Relaxed structures: Zn0.375Cd0.625Se/Hg0.5625Zn0.125Cd0.1875Mg0.125Se on InP(001)

Each layer is strained to the substrate's lattice, and an alloy is one quasirandom cell.

Bulk Hg0.5625Zn0.125Cd0.1875Mg0.125Se, strained in its (001) plane (3 Cd, 9 Hg, 2 Mg, 16 Se and 2 Zn atoms), relaxed in r2SCAN+rVV10:
32
Lattice="8.3226 0 0 0 8.3226 0 0 0 12.6172" pbc="T T T"
Cd 4.184 4.202 0.718
Hg 8.302 4.197 0.713
Mg 4.162 8.32 0.731
Hg 8.286 8.305 0.754
Se 2.097 4.164 2.331
Se 2.128 8.317 2.274
Se 6.154 8.3 2.313
Se 6.225 4.175 2.379
Hg 2.125 2.058 3.97
Hg 6.22 2.051 3.956
Hg 2.138 6.261 3.966
Cd 6.233 6.265 3.963
Se 0.002 6.25 5.525
Se 8.321 2.084 5.554
Se 4.201 6.364 5.641
Se 4.185 1.94 5.673
Hg 4.217 4.164 7.111
Hg 8.262 4.183 7.175
Zn 4.191 8.294 7.15
Hg 8.256 8.315 7.192
Se 2.203 8.302 8.566
Se 2.096 4.166 8.697
Se 6.094 8.252 8.733
Se 6.222 4.222 8.873
Hg 2.121 2.031 10.248
Mg 6.193 2.038 10.222
Cd 2.123 6.273 10.246
Zn 6.205 6.27 10.22
Se 8.211 6.27 11.646
Se 8.258 2.07 11.731
Se 4.238 2.039 11.846
Se 4.279 6.313 11.759

A superlattice of the two layers (20 Cd, 14 Hg, 3 Mg, 48 Se and 11 Zn atoms), relaxed in r2SCAN:
96
Lattice="8.3226 0 0 0 8.3226 0 0 0 36.9603" pbc="T T T"
Zn 0.024 0.083 0.783
Cd 4.161 0.071 0.824
Cd 0.012 4.108 0.799
Cd 4.154 4.096 0.839
Se 1.963 0.141 2.283
Se 6.377 0.145 2.261
Se 2.072 4.049 2.432
Se 6.254 4.044 2.413
Zn 2.04 2.048 3.837
Zn 6.282 2.045 3.828
Cd 2.031 6.303 3.778
Cd 6.288 6.304 3.754
Se 4.162 1.956 5.124
Se 8.318 2.078 5.253
Se 4.165 6.353 5.289
Se 8.312 6.242 5.416
Zn 4.151 0.033 6.66
Zn 8.307 0.034 6.665
Cd 4.154 4.11 6.668
Zn 8.308 4.127 6.671
Se 2.067 0.015 7.987
Se 6.232 0.017 7.991
Se 1.95 4.162 8.121
Se 6.353 4.163 8.127
Cd 2.009 2.04 9.658
Cd 6.295 2.04 9.66
Cd 2.014 6.3 9.669
Cd 6.292 6.301 9.672
Se 4.152 2.071 11.156
Se 4.152 6.246 11.208
Se 8.313 1.955 11.333
Se 8.314 6.376 11.38
Cd 4.15 0.025 12.792
Zn 8.301 0.033 12.846
Cd 4.156 4.13 12.766
Cd 8.311 4.143 12.795
Se 1.97 0.096 14.281
Se 6.322 0.092 14.293
Se 2.086 4.055 14.378
Se 6.219 4.059 14.387
Zn 2.054 2.05 15.773
Zn 6.234 2.052 15.78
Cd 2.071 6.263 15.798
Cd 6.247 6.261 15.821
Se 4.143 1.985 17.123
Se 8.311 2.082 17.126
Se 0.006 6.215 17.391
Se 4.15 6.294 17.393
Mg 4.145 0.058 18.815
Cd 4.143 4.056 18.761
Hg 0.019 0.082 18.876
Hg 0.016 4.052 18.924
Se 6.159 0.013 20.365
Se 2.163 0.057 20.41
Se 6.177 4.12 20.446
Se 2.143 4.094 20.489
Hg 2.151 6.26 22.014
Cd 6.233 6.257 21.969
Hg 6.234 2.032 22.066
Hg 2.144 2.04 22.185
Se 8.317 6.25 23.562
Se 8.305 2.082 23.684
Se 4.222 6.382 23.69
Se 4.227 1.955 23.808
Hg 4.21 4.217 25.187
Zn 4.2 8.288 25.227
Hg 8.257 4.222 25.255
Hg 8.25 8.28 25.276
Se 2.21 8.29 26.634
Se 2.097 4.156 26.771
Se 6.091 8.256 26.815
Se 6.219 4.227 26.947
Hg 2.174 2.016 28.321
Mg 6.205 2.049 28.287
Cd 2.152 6.266 28.313
Zn 6.192 6.272 28.279
Se 8.215 6.297 29.662
Se 8.277 2.05 29.768
Se 4.291 6.293 29.838
Se 4.271 2.038 29.944
Hg 8.281 4.213 31.288
Mg 4.19 8.294 31.413
Hg 8.261 8.297 31.419
Cd 4.206 4.2 31.453
Se 2.122 8.259 32.906
Se 2.042 4.222 32.956
Se 6.166 8.267 33.012
Se 6.292 4.226 33.058
Hg 2.064 2.063 34.474
Hg 6.288 2.072 34.574
Hg 2.061 6.26 34.671
Cd 6.291 6.27 34.722
Se 4.143 2.091 36.122
Se 0.042 1.984 36.215
Se 4.173 6.239 36.274
Se 0.017 6.362 36.372
